Relaxed point defects in Mo7S14Sb8 (P3)

Each is one defect in a periodic cell, named by the atoms that it adds and removes. Nearby atoms may have rearranged, and its site needn't be the most stable one. Unless it was free, the lattice is the bulk crystal's, which may come from another functional.

Mo in place of one S atom (Mo22S41Sb24, charge -1, atomic moments summing to 0.8 μB), loosely relaxed in r2SCAN+rVV10:
87
Lattice="8.3551 0 -11.6907 -4.1776 7.2358 -11.6907 4.1776 7.2358 11.6907" pbc="T T T"
Sb 4.421 6.95 -18.032
Sb 2.29 5.633 -16.587
Sb 6.592 5.719 -16.58
Sb 4.419 9.293 -16.318
Mo 3.937 8.963 -13.56
S 5.908 2.873 -13.277
S 2.928 3.9 -13.271
S 2.411 7.075 -13.313
S -0.673 8.025 -13.309
S 7.565 8.041 -13.317
S 6.976 11.103 -13.316
S 5.292 5.997 -13.243
Mo -1.284 6.299 -11.758
Mo 6.361 9.401 -11.75
Mo 8.28 0.116 -11.711
Mo 7.694 3.212 -11.709
Mo 4.733 4.245 -11.701
Mo 1.702 5.29 -11.741
Mo 7.092 6.305 -11.723
Mo 1.125 8.382 -11.747
Mo 5.892 12.54 -11.708
Mo 4.096 7.247 -11.58
Mo 3.455 10.548 -11.585
S 8.9 1.834 -10.152
S 2.903 3.931 -10.166
S -0.093 4.926 -10.192
S 8.305 4.94 -10.161
S -0.678 8.02 -10.194
S 7.635 8.072 -10.205
S 7.064 11.104 -10.209
S 5.91 2.866 -10.137
S 5.38 5.915 -10.075
S 2.244 6.986 -10.121
S 4.647 9.067 -10.118
S 1.635 10.089 -10.132
S 4.149 12.257 -10.059
Sb 2.356 3.265 -6.654
Sb 4.422 6.914 -6.678
Sb 2.301 10.625 -6.67
Sb 0.244 6.949 -6.577
Sb 8.648 6.93 -6.62
Sb 6.499 10.547 -6.633
Sb 4.496 14.21 -6.536
Sb 6.601 3.304 -6.359
Sb -1.907 10.477 -6.355
Sb 0.206 2.124 -5.084
Sb 2.357 5.686 -5.065
Sb 4.361 9.349 -5.103
Sb 6.523 5.849 -4.977
Sb 0.344 9.35 -4.954
Sb 8.611 9.365 -5.047
Sb 2.344 13.005 -5.027
Sb 4.385 2.145 -4.916
Sb 10.698 5.766 -4.935
S 0.526 1.832 -1.572
S 5.978 2.86 -1.624
S 2.917 3.904 -1.616
S -0.071 4.927 -1.602
S 5.307 5.99 -1.557
S 2.304 7.017 -1.61
S 10.661 7.032 -1.572
S 7.687 8.042 -1.567
S 4.713 9.061 -1.574
S 1.699 10.105 -1.642
S 4.109 12.168 -1.632
S 1.078 13.209 -1.616
S 8.29 4.929 -1.547
Mo 1.717 5.286 -0.051
Mo 1.072 8.392 -0.08
Mo 3.49 10.449 -0.06
Mo 0.484 11.467 -0.083
Mo 2.322 2.182 -0.046
Mo 4.688 4.248 -0.038
Mo 7.106 6.342 0.011
Mo 4.085 7.358 -0.019
Mo 9.478 8.399 -0.005
Mo 6.486 9.43 -0.012
S 2.905 3.916 1.516
S 5.279 5.969 1.54
S 2.268 7.029 1.509
S 4.671 9.09 1.538
S 1.676 10.099 1.469
S 1.11 13.168 1.503
S 10.684 7.019 1.555
S 7.677 8.078 1.56
Sb 4.398 6.906 5.056
Sb 2.317 10.647 5.059

Sb in place of one Mo atom (Mo20S42Sb25, charge -1), relaxed in r2SCAN+rVV10:
87
Lattice="8.3551 0 -11.6907 -4.1776 7.2358 -11.6907 4.1776 7.2358 11.6907" pbc="T T T"
Sb 4.178 7.242 -23.318
Sb 4.2 7.237 -18.295
Sb 2.123 5.96 -16.73
Sb 6.329 6.086 -16.711
Sb 4.099 9.67 -16.718
S 3.002 3.781 -13.269
S -0.608 7.914 -13.257
S 7.758 7.942 -13.269
S 1.773 9.981 -13.274
S 7.152 11.038 -13.251
S 5.981 2.752 -13.25
S 5.363 5.87 -13.242
S 2.403 6.89 -13.244
S 4.766 8.944 -13.242
Mo 7.764 3.211 -11.7
Mo 4.786 4.133 -11.703
Mo 1.816 5.145 -11.701
Mo -1.105 6.14 -11.707
Mo 7.167 6.235 -11.7
Mo 4.176 7.236 -11.673
Mo 1.184 8.258 -11.709
Mo 6.557 9.313 -11.704
Mo 3.543 10.326 -11.701
Mo 5.861 12.354 -11.698
S 5.976 2.747 -10.167
S -0.614 7.921 -10.174
S 1.761 9.972 -10.152
S 7.166 11.037 -10.173
S 3.01 3.781 -10.147
S 0.055 4.783 -10.126
S 8.361 4.894 -10.122
S 5.38 5.857 -10.126
S 2.378 6.884 -10.128
S 7.754 7.954 -10.149
S 4.767 8.968 -10.127
S 4.107 12.028 -10.12
Sb 6.24 3.673 -6.661
Sb 0.066 7.231 -6.658
Sb 4.187 7.235 -6.652
Sb 6.235 10.798 -6.655
Sb 2.046 3.562 -6.647
Sb 8.436 7.227 -6.646
Sb 2.05 10.906 -6.646
Sb 4.175 2.406 -5.066
Sb 2.123 5.977 -5.056
Sb 4.111 9.656 -5.052
Sb -0.059 2.477 -4.99
Sb 10.435 5.957 -4.991
Sb 6.309 6.085 -5.048
Sb -0.011 9.644 -5.046
Sb 8.353 9.648 -5.045
Sb 2.173 13.289 -5.007
S 0.642 1.849 -1.567
S 3.005 3.847 -1.598
S 8.288 4.796 -1.59
S 0.006 4.891 -1.591
S 5.348 5.868 -1.563
S 2.407 6.906 -1.565
S 10.607 6.867 -1.562
S 7.699 7.916 -1.59
S 4.781 8.933 -1.564
S 1.829 9.944 -1.598
S 4.235 12.017 -1.594
S 1.271 12.989 -1.57
Mo 2.447 2.153 -0.017
Mo 4.771 4.153 -0.016
Mo 1.799 5.203 -0.01
Mo 7.124 6.195 -0.006
Mo 4.175 7.238 0.015
Mo 1.212 8.259 -0.014
Mo 9.441 8.28 -0.008
Mo 6.548 9.293 -0.01
Mo 3.605 10.309 -0.012
Mo 0.64 11.272 -0.019
S 0.657 1.9 1.597
S 3.014 3.846 1.556
S 5.359 5.853 1.573
S 2.386 6.898 1.573
S 10.564 6.853 1.599
S 7.691 7.926 1.562
S 4.777 8.955 1.574
S 1.82 9.939 1.553
S 1.311 12.95 1.593
Sb 8.44 7.213 5.043
Sb 2.039 3.566 5.055
Sb 2.065 10.92 5.056
Sb 4.184 7.245 5.178

Sb in place of one Mo atom (Mo20S42Sb25, charge -3), relaxed in r2SCAN+rVV10:
87
Lattice="8.3551 0 -11.6907 -4.1776 7.2358 -11.6907 4.1776 7.2358 11.6907" pbc="T T T"
Sb 4.184 7.251 -23.334
Sb 4.182 7.229 -18.378
Sb 2.134 5.973 -16.745
Sb 6.305 6.104 -16.74
Sb 4.097 9.641 -16.747
S 3.005 3.78 -13.262
S 7.759 7.944 -13.26
S 1.772 9.982 -13.264
S 5.992 2.746 -13.246
S 5.366 5.865 -13.237
S 2.398 6.891 -13.232
S -0.616 7.912 -13.243
S 4.769 8.946 -13.236
S 7.16 11.047 -13.243
Mo 7.774 3.191 -11.693
Mo 4.791 4.13 -11.696
Mo 1.818 5.143 -11.691
Mo -1.12 6.142 -11.695
Mo 7.169 6.232 -11.693
Mo 4.178 7.236 -11.667
Mo 1.181 8.26 -11.696
Mo 6.557 9.317 -11.696
Mo 3.545 10.327 -11.694
Mo 5.874 12.367 -11.696
S 5.984 2.737 -10.16
S -0.623 7.92 -10.162
S 7.168 11.049 -10.163
S 3.014 3.777 -10.139
S 0.048 4.785 -10.12
S 8.362 4.883 -10.118
S 5.382 5.853 -10.12
S 2.377 6.885 -10.121
S 7.754 7.955 -10.144
S 4.769 8.969 -10.12
S 1.761 9.975 -10.142
S 4.117 12.035 -10.119
Sb 6.226 3.675 -6.665
Sb 0.08 7.232 -6.658
Sb 8.448 7.227 -6.655
Sb 6.225 10.799 -6.655
Sb 2.034 3.543 -6.626
Sb 4.179 7.231 -6.649
Sb 2.048 10.931 -6.622
Sb 10.501 5.963 -5.05
Sb 6.318 6.088 -5.051
Sb 8.349 9.649 -5.05
Sb -0.096 2.392 -5.031
Sb 4.172 2.405 -5.042
Sb 2.115 5.967 -5.044
Sb -0.02 9.642 -5.038
Sb 4.111 9.657 -5.04
Sb 2.118 13.364 -5.031
S 0.672 1.898 -1.633
S 2.997 3.843 -1.583
S 8.295 4.799 -1.584
S 0.008 4.881 -1.581
S 5.343 5.867 -1.561
S 2.406 6.913 -1.559
S 10.562 6.859 -1.626
S 7.712 7.911 -1.58
S 4.785 8.933 -1.557
S 1.827 9.957 -1.584
S 4.229 12.019 -1.579
S 1.31 12.945 -1.629
Mo 2.435 2.146 -0.004
Mo 4.769 4.155 -0.008
Mo 1.797 5.208 -0.003
Mo 7.123 6.191 -0.004
Mo 4.176 7.239 0.022
Mo 1.213 8.265 -0.006
Mo 9.464 8.273 -0.004
Mo 6.553 9.292 -0.005
Mo 3.607 10.307 -0.002
Mo 0.639 11.29 -0.005
S 3.007 3.844 1.56
S 5.359 5.853 1.58
S 2.386 6.905 1.582
S 7.706 7.92 1.559
S 4.784 8.954 1.581
S 1.819 9.949 1.561
S 0.67 1.927 1.667
S 10.535 6.845 1.654
S 1.331 12.934 1.66
Sb 2.043 3.548 5.031
Sb 4.182 7.233 5.006
Sb 8.435 7.229 5.038
Sb 2.055 10.921 5.037

Sb in place of one Mo atom (Mo20S42Sb25, charge -2, atomic moments summing to 0.7 μB), relaxed in r2SCAN+rVV10:
87
Lattice="8.3551 0 -11.6907 -4.1776 7.2358 -11.6907 4.1776 7.2358 11.6907" pbc="T T T"
Sb 4.178 7.242 -23.317
Sb 4.194 7.235 -18.335
Sb 2.13 5.966 -16.733
Sb 6.317 6.092 -16.73
Sb 4.098 9.657 -16.734
S 3.002 3.781 -13.268
S -0.612 7.913 -13.251
S 7.757 7.942 -13.267
S 1.773 9.981 -13.271
S 5.986 2.749 -13.248
S 5.363 5.867 -13.242
S 2.4 6.891 -13.241
S 4.768 8.945 -13.241
S 7.156 11.042 -13.248
Mo 7.768 3.203 -11.698
Mo 4.787 4.132 -11.702
Mo 1.817 5.145 -11.699
Mo -1.111 6.141 -11.702
Mo 7.166 6.234 -11.699
Mo 4.176 7.236 -11.672
Mo 1.183 8.259 -11.704
Mo 6.557 9.314 -11.702
Mo 3.544 10.326 -11.7
Mo 5.866 12.359 -11.698
S 5.978 2.743 -10.165
S -0.617 7.921 -10.168
S 7.166 11.042 -10.17
S 3.011 3.779 -10.146
S 0.052 4.783 -10.125
S 8.361 4.891 -10.123
S 5.38 5.855 -10.126
S 2.377 6.884 -10.127
S 7.754 7.954 -10.148
S 4.767 8.968 -10.126
S 1.761 9.974 -10.149
S 4.11 12.031 -10.122
Sb 6.236 3.674 -6.661
Sb 0.072 7.231 -6.661
Sb 4.191 7.236 -6.659
Sb 6.232 10.796 -6.66
Sb 2.036 3.548 -6.637
Sb 8.446 7.228 -6.639
Sb 2.05 10.929 -6.631
Sb 4.178 2.409 -5.05
Sb 2.126 5.974 -5.053
Sb 6.313 6.082 -5.056
Sb 4.11 9.657 -5.052
Sb -0.078 2.443 -4.996
Sb 10.465 5.954 -5.002
Sb -0.012 9.645 -5.041
Sb 8.351 9.652 -5.043
Sb 2.157 13.323 -5.003
S 0.655 1.868 -1.593
S 3.001 3.843 -1.593
S 8.291 4.798 -1.589
S 0.006 4.886 -1.588
S 5.346 5.867 -1.564
S 2.406 6.908 -1.564
S 10.585 6.865 -1.591
S 7.705 7.914 -1.588
S 4.782 8.933 -1.563
S 1.827 9.95 -1.593
S 4.231 12.018 -1.589
S 1.288 12.969 -1.594
Mo 2.442 2.15 -0.01
Mo 4.771 4.154 -0.015
Mo 1.798 5.205 -0.009
Mo 7.123 6.194 -0.007
Mo 4.175 7.238 0.015
Mo 1.211 8.261 -0.013
Mo 9.449 8.278 -0.007
Mo 6.549 9.293 -0.01
Mo 3.605 10.308 -0.01
Mo 0.638 11.28 -0.013
S 0.663 1.916 1.631
S 3.012 3.846 1.556
S 5.358 5.853 1.573
S 10.544 6.848 1.627
S 2.386 6.901 1.574
S 7.695 7.924 1.559
S 4.779 8.954 1.574
S 1.82 9.941 1.555
S 1.324 12.939 1.627
Sb 2.043 3.56 5.047
Sb 8.433 7.22 5.042
Sb 4.187 7.24 5.128
Sb 2.063 10.916 5.055

Sb in place of one S atom (Mo21S41Sb25, charge -1), relaxed in r2SCAN+rVV10:
87
Lattice="8.3551 0 -11.6907 -4.1776 7.2358 -11.6907 4.1776 7.2358 11.6907" pbc="T T T"
Sb 4.181 7.223 -18.338
Sb 2.12 5.955 -16.748
Sb 6.312 6.085 -16.742
Sb 4.085 9.604 -16.687
S 5.988 2.771 -13.273
S 2.991 3.804 -13.267
S -0.6 7.917 -13.266
S 7.773 7.909 -13.271
S 4.797 8.923 -13.262
S 1.785 9.979 -13.291
S 7.186 11.022 -13.288
S 5.374 5.861 -13.244
S 2.404 6.897 -13.241
Mo 7.768 3.105 -11.695
Mo 4.789 4.137 -11.703
Mo 1.798 5.174 -11.694
Mo -1.189 6.201 -11.694
Mo 7.172 6.2 -11.695
Mo -4.167 7.243 -11.67
Mo 4.189 7.23 -11.672
Mo 1.191 8.266 -11.704
Mo 6.581 9.298 -11.717
Mo 3.583 10.306 -11.737
Mo 6.004 12.417 -11.735
S 1.793 9.992 -10.169
S 7.172 11.026 -10.166
S 4.184 12.061 -10.236
S 5.971 2.747 -10.147
S 3.003 3.796 -10.147
S 0.007 4.825 -10.129
S 8.363 4.825 -10.129
S 5.387 5.849 -10.122
S 2.384 6.897 -10.124
S -0.601 7.933 -10.146
S 7.758 7.933 -10.146
S 4.793 8.972 -10.141
Sb 2.04 3.553 -6.662
Sb 0.072 7.228 -6.658
Sb 4.172 7.248 -6.659
Sb 6.221 10.781 -6.661
Sb 2.044 10.92 -6.661
Sb 6.237 3.692 -6.571
Sb 8.439 7.211 -6.565
Sb 2.121 5.966 -5.062
Sb 4.089 9.662 -5.058
Sb -0.072 2.429 -5.043
Sb 4.144 2.395 -5.04
Sb 10.53 5.983 -4.99
Sb 6.262 6.126 -5.002
Sb 0.015 9.632 -5.033
Sb 8.344 9.674 -5.026
Sb 2.145 13.323 -5.046
Sb 8.363 4.823 -2.088
S 0.606 1.714 -1.551
S 2.972 3.792 -1.583
S 0.008 4.823 -1.574
S 5.342 5.863 -1.574
S 2.399 6.896 -1.554
S 10.774 6.921 -1.57
S 7.762 7.944 -1.597
S 4.783 8.949 -1.551
S 1.811 9.988 -1.576
S 4.185 12.06 -1.57
S 1.192 13.099 -1.55
Mo 2.39 2.072 -0.01
Mo 4.771 4.129 -0.031
Mo 1.794 5.17 -0.005
Mo 7.144 6.225 -0.046
Mo 4.177 7.237 0.016
Mo 1.2 8.265 -0.011
Mo 9.557 8.283 -0.027
Mo 6.573 9.316 -0.013
Mo 3.592 10.335 -0.004
Mo 0.614 11.365 -0.013
S 3.002 3.794 1.544
S 5.382 5.839 1.546
S 7.763 7.929 1.524
S 1.796 9.98 1.545
S 0.606 1.735 1.571
S 2.383 6.889 1.569
S 10.73 6.898 1.551
S 4.789 8.963 1.567
S 1.201 13.082 1.568
Sb 8.434 7.225 5.028
Sb 2.051 10.909 5.043
Sb 2.026 3.561 5.122
Sb 4.201 7.241 5.051

S in place of one Sb atom (Mo21S43Sb23, charge -1), loosely relaxed in r2SCAN+rVV10:
87
Lattice="8.3551 0 -11.6907 -4.1776 7.2358 -11.6907 4.1776 7.2358 11.6907" pbc="T T T"
Sb 4.29 7.221 -18.246
Sb 2.158 5.966 -16.716
Sb 4.138 9.674 -16.702
S 5.983 2.744 -13.271
S 2.987 3.789 -13.273
S 5.368 5.856 -13.257
S -0.596 7.913 -13.264
S 7.758 7.918 -13.283
S 1.805 9.985 -13.265
S 7.158 11.024 -13.267
S 2.402 6.894 -13.248
S 4.786 8.939 -13.238
Mo 7.765 3.092 -11.695
Mo 4.783 4.123 -11.711
Mo 1.795 5.166 -11.702
Mo -1.191 6.192 -11.698
Mo 7.169 6.196 -11.708
Mo -4.17 7.226 -11.678
Mo 4.18 7.226 -11.675
Mo 1.196 8.26 -11.703
Mo 6.576 9.295 -11.696
Mo 3.59 10.328 -11.695
Mo 5.973 12.4 -11.694
S 2.997 3.787 -10.152
S 7.765 7.918 -10.154
S 5.968 2.741 -10.148
S 0.005 4.814 -10.138
S 8.36 4.82 -10.133
S 5.384 5.84 -10.131
S 2.379 6.882 -10.123
S -0.594 7.915 -10.133
S 4.786 8.954 -10.12
S 1.796 9.972 -10.148
S 7.18 11.023 -10.146
S 4.184 12.053 -10.127
Sb 2.003 10.88 -6.658
Sb 2.077 3.506 -6.605
Sb 6.241 3.68 -6.603
S 0.005 6.766 -6.637
Sb 4.064 7.221 -6.631
Sb 8.286 7.32 -6.615
Sb 6.264 10.776 -6.607
Sb 1.847 6.007 -5.155
Sb 2.189 13.316 -5.176
Sb -0.067 2.33 -5.062
Sb 10.491 5.893 -5.146
Sb -1.81 6.088 -5.07
Sb 4.069 9.66 -5.073
Sb 4.22 2.414 -4.981
Sb 6.222 6.107 -5.031
Sb 8.312 9.649 -4.937
Sb 0.01 10.3 -4.684
S 2.988 3.787 -1.575
S 0.008 4.81 -1.576
S 8.361 4.815 -1.572
S 5.368 5.849 -1.55
S 2.406 6.886 -1.567
S 10.756 6.887 -1.56
S 7.763 7.908 -1.578
S 4.786 8.935 -1.561
S 1.805 9.986 -1.593
S 4.184 12.057 -1.584
S 1.19 13.09 -1.567
S 0.61 1.706 -1.548
Mo 2.396 2.061 -0.003
Mo 4.781 4.123 -0.008
Mo 1.795 5.165 -0.009
Mo 7.167 6.194 -0.005
Mo 4.183 7.228 0.013
Mo 1.193 8.261 -0.028
Mo 9.552 8.26 -0.011
Mo 6.572 9.298 -0.017
Mo 3.592 10.331 -0.018
Mo 0.603 11.363 -0.024
S 2.994 3.789 1.546
S 7.755 7.925 1.545
S 1.795 9.976 1.53
S 0.606 1.72 1.569
S 5.38 5.842 1.568
S 2.379 6.889 1.561
S 10.742 6.883 1.569
S 4.783 8.962 1.559
S 1.202 13.071 1.562
Sb 4.185 7.199 4.969
Sb 8.566 7.319 5.028
Sb 2.122 3.461 5.066
Sb 2.018 10.868 5.127

S in place of one Sb atom (Mo56S113Sb63, charge +1), relaxed in r2SCAN+rVV10:
232
Lattice="0 -14.4715 -11.6907 0 -14.4715 11.6907 -16.7103 0 -11.6907" pbc="T T T"
Sb -14.624 -17.961 -18.321
Sb -16.655 -14.458 -18.295
Sb -14.67 -10.962 -18.343
S -12.518 -14.455 -18.064
Sb -10.587 -15.646 -16.765
Sb -12.559 -12.184 -16.757
Sb -16.703 -19.249 -16.734
Sb -14.466 -15.543 -16.698
Sb -14.564 -8.544 -16.728
S -16.708 -24.122 -13.257
S -14.911 -18.957 -13.262
S -9.55 -17.911 -13.26
S -12.529 -16.889 -13.257
S -13.13 -13.791 -13.261
S -4.775 -13.789 -13.26
S -10.734 -11.717 -13.264
S -13.723 -10.679 -13.267
S -8.353 -9.649 -13.261
S -14.913 -4.48 -13.26
S -14.312 -22.049 -13.235
S -11.933 -19.999 -13.236
S -15.524 -15.85 -13.249
S -7.17 -15.847 -13.234
S -10.129 -14.815 -13.237
S -16.11 -12.761 -13.242
S -7.754 -12.763 -13.237
S -11.348 -8.611 -13.237
S -14.313 -7.573 -13.239
Mo -14.919 -23.775 -11.687
Mo -12.531 -21.71 -11.665
Mo -15.518 -20.677 -11.695
Mo -10.143 -19.639 -11.696
Mo -13.126 -18.61 -11.689
Mo -16.11 -17.578 -11.7
Mo -7.754 -17.576 -11.694
Mo -10.741 -16.539 -11.687
Mo -13.726 -15.509 -11.694
Mo -5.371 -15.508 -11.689
Mo -16.708 -14.473 -11.674
Mo -8.352 -14.473 -11.664
Mo 0.002 -14.473 -11.664
Mo -11.339 -13.442 -11.699
Mo -2.985 -13.441 -11.694
Mo -14.32 -12.404 -11.699
Mo -5.965 -12.403 -11.696
Mo -8.948 -11.373 -11.693
Mo -11.931 -10.341 -11.697
Mo -14.918 -9.303 -11.696
Mo -6.563 -9.303 -11.692
Mo -9.549 -8.273 -11.692
Mo -12.531 -7.237 -11.668
Mo -15.518 -6.204 -11.695
Mo -13.126 -4.137 -11.69
Mo -16.11 -3.104 -11.695
S -16.108 -27.214 -10.111
S -13.714 -25.151 -10.136
S -11.331 -23.095 -10.115
S -14.331 -22.053 -10.114
S -8.956 -21.013 -10.141
S -11.929 -19.978 -10.115
S -14.922 -18.961 -10.141
S -6.564 -18.962 -10.14
S -9.538 -17.918 -10.139
S -12.533 -16.885 -10.125
S -4.175 -16.886 -10.125
S -15.511 -15.859 -10.123
S -7.154 -15.86 -10.113
S -10.153 -14.817 -10.115
S -1.798 -14.818 -10.114
S -13.134 -13.778 -10.144
S -4.779 -13.777 -10.139
S -16.107 -12.743 -10.121
S -7.752 -12.74 -10.116
S -10.742 -11.727 -10.143
S -2.388 -11.726 -10.14
S -13.717 -10.681 -10.145
S -5.361 -10.68 -10.141
S -16.708 -9.65 -10.13
S -8.354 -9.649 -10.128
S -11.333 -8.624 -10.118
S -14.332 -7.584 -10.119
S -5.977 -7.582 -10.118
S -8.957 -6.542 -10.145
S -11.928 -5.506 -10.118
S -14.92 -4.489 -10.138
S -12.53 -2.413 -10.128
S -15.51 -1.389 -10.117
Sb -6.308 -25.383 -6.657
Sb -10.495 -18.157 -6.659
Sb -2.137 -18.147 -6.657
Sb -14.657 -18.023 -6.653
Sb -6.301 -18.034 -6.651
Sb -12.461 -14.479 -6.652
Sb -14.675 -10.922 -6.652
Sb -10.48 -10.784 -6.653
Sb -2.139 -10.778 -6.657
Sb -6.305 -3.537 -6.661
Sb -10.506 -25.317 -6.649
Sb -8.294 -21.754 -6.645
Sb -16.625 -21.749 -6.649
Sb -12.536 -21.711 -6.645
Sb -4.178 -21.704 -6.632
Sb -8.343 -14.478 -6.632
Sb -4.068 -14.472 -6.639
Sb -6.332 -10.904 -6.649
Sb -16.611 -7.209 -6.644
Sb -12.536 -7.245 -6.64
Sb -8.315 -7.197 -6.643
Sb -4.186 -7.231 -6.635
Sb -10.55 -3.624 -6.647
Sb -8.369 -19.316 -5.057
Sb -12.535 -12.057 -5.051
Sb -8.382 -4.757 -5.051
Sb -8.424 -26.505 -5.027
Sb -6.233 -22.99 -5.031
Sb -10.429 -22.894 -5.042
Sb -2.027 -22.833 -5.043
Sb -12.609 -19.287 -5.039
Sb -4.252 -19.282 -5.031
Sb -10.411 -15.754 -5.042
Sb -2.022 -15.76 -5.027
Sb -14.58 -15.619 -5.039
Sb -6.199 -15.627 -5.04
Sb -8.437 -12.052 -5.035
Sb -4.189 -12.045 -5.045
Sb -0.1 -12.027 -5.023
Sb -14.59 -8.517 -5.036
Sb -6.261 -8.487 -5.043
Sb -10.403 -8.381 -5.033
Sb -2.047 -8.383 -5.037
Sb -12.618 -4.83 -5.026
Sb -4.261 -4.81 -5.034
Sb -6.278 -1.143 -5.041
S -2.378 -26.19 -1.569
S -5.371 -25.149 -1.572
S -8.954 -21.025 -1.574
S -0.598 -21.026 -1.57
S -6.557 -18.953 -1.574
S -9.549 -17.913 -1.574
S -1.195 -17.915 -1.572
S -12.533 -16.884 -1.569
S -4.176 -16.885 -1.571
S -7.171 -15.846 -1.551
S -10.136 -14.809 -1.55
S -1.781 -14.81 -1.55
S -13.134 -13.787 -1.565
S -4.777 -13.788 -1.575
S -7.756 -12.761 -1.552
S -10.737 -11.716 -1.572
S -2.38 -11.716 -1.575
S -13.728 -10.681 -1.565
S -5.372 -10.675 -1.574
S -8.354 -9.648 -1.571
S 0.001 -9.648 -1.571
S -8.954 -6.553 -1.571
S -0.599 -6.552 -1.571
S -6.558 -4.481 -1.57
S -1.194 -3.44 -1.571
S -4.176 -2.412 -1.567
S -2.992 -23.084 -1.547
S -5.956 -22.047 -1.549
S -11.934 -19.997 -1.547
S -3.578 -19.999 -1.548
S -15.526 -15.845 -1.546
S -16.106 -12.761 -1.541
S -11.349 -8.611 -1.546
S -2.993 -8.61 -1.549
S -5.957 -7.574 -1.547
S -3.578 -5.525 -1.547
Mo -0.592 -25.845 0.003
Mo -3.577 -24.812 -0.005
Mo -1.194 -22.745 0.001
Mo -4.176 -21.71 0.023
Mo -7.162 -20.676 -0.009
Mo -10.143 -19.639 -0.009
Mo -1.788 -19.639 -0.006
Mo -4.771 -18.609 -0.003
Mo -7.754 -17.576 -0.009
Mo -10.741 -16.538 -0.004
Mo -2.386 -16.538 -0.002
Mo -13.727 -15.508 0.002
Mo -5.372 -15.508 -0.004
Mo -8.354 -14.473 0.02
Mo -11.34 -13.441 -0.006
Mo -2.985 -13.439 -0.009
Mo -14.319 -12.405 0.006
Mo -5.965 -12.402 -0.01
Mo -8.948 -11.373 -0.004
Mo -0.593 -11.373 -0.004
Mo -11.932 -10.34 -0.004
Mo -3.576 -10.34 -0.008
Mo -6.563 -9.302 -0.001
Mo -9.549 -8.272 -0.001
Mo -1.194 -8.272 -0.002
Mo -4.176 -7.237 0.024
Mo -7.162 -6.205 -0.005
Mo -1.788 -5.167 -0.006
Mo -4.77 -4.137 0
Mo -2.385 -2.066 0.001
S -6.566 -18.961 1.546
S -9.538 -17.917 1.547
S -1.183 -17.915 1.548
S -4.779 -13.777 1.545
S -10.74 -11.726 1.546
S -2.386 -11.725 1.547
S -5.36 -10.681 1.547
S -0.602 -6.543 1.549
S -1.183 -3.445 1.55
S 0.001 -24.12 1.567
S -2.978 -23.095 1.575
S -0.603 -21.013 1.551
S -3.575 -19.977 1.573
S -4.176 -16.884 1.561
S -7.155 -15.859 1.571
S -10.154 -14.818 1.57
S -1.797 -14.817 1.57
S -13.127 -13.784 1.565
S -7.751 -12.742 1.57
S -8.353 -9.649 1.563
S -2.977 -8.625 1.573
S -5.975 -7.582 1.574
S -3.574 -5.506 1.574
Sb -2.142 -18.163 5.037
Sb -4.149 -14.472 5.047
Sb -2.114 -10.777 5.04
Sb -0.019 -14.476 5.061
Sb -8.43 -14.447 5.058
Sb 0 -19.313 6.633
Sb -2.091 -15.754 6.648
Sb -4.178 -12.047 6.644
Sb -0.08 -12.052 6.659
S -1.778 -14.81 10.145
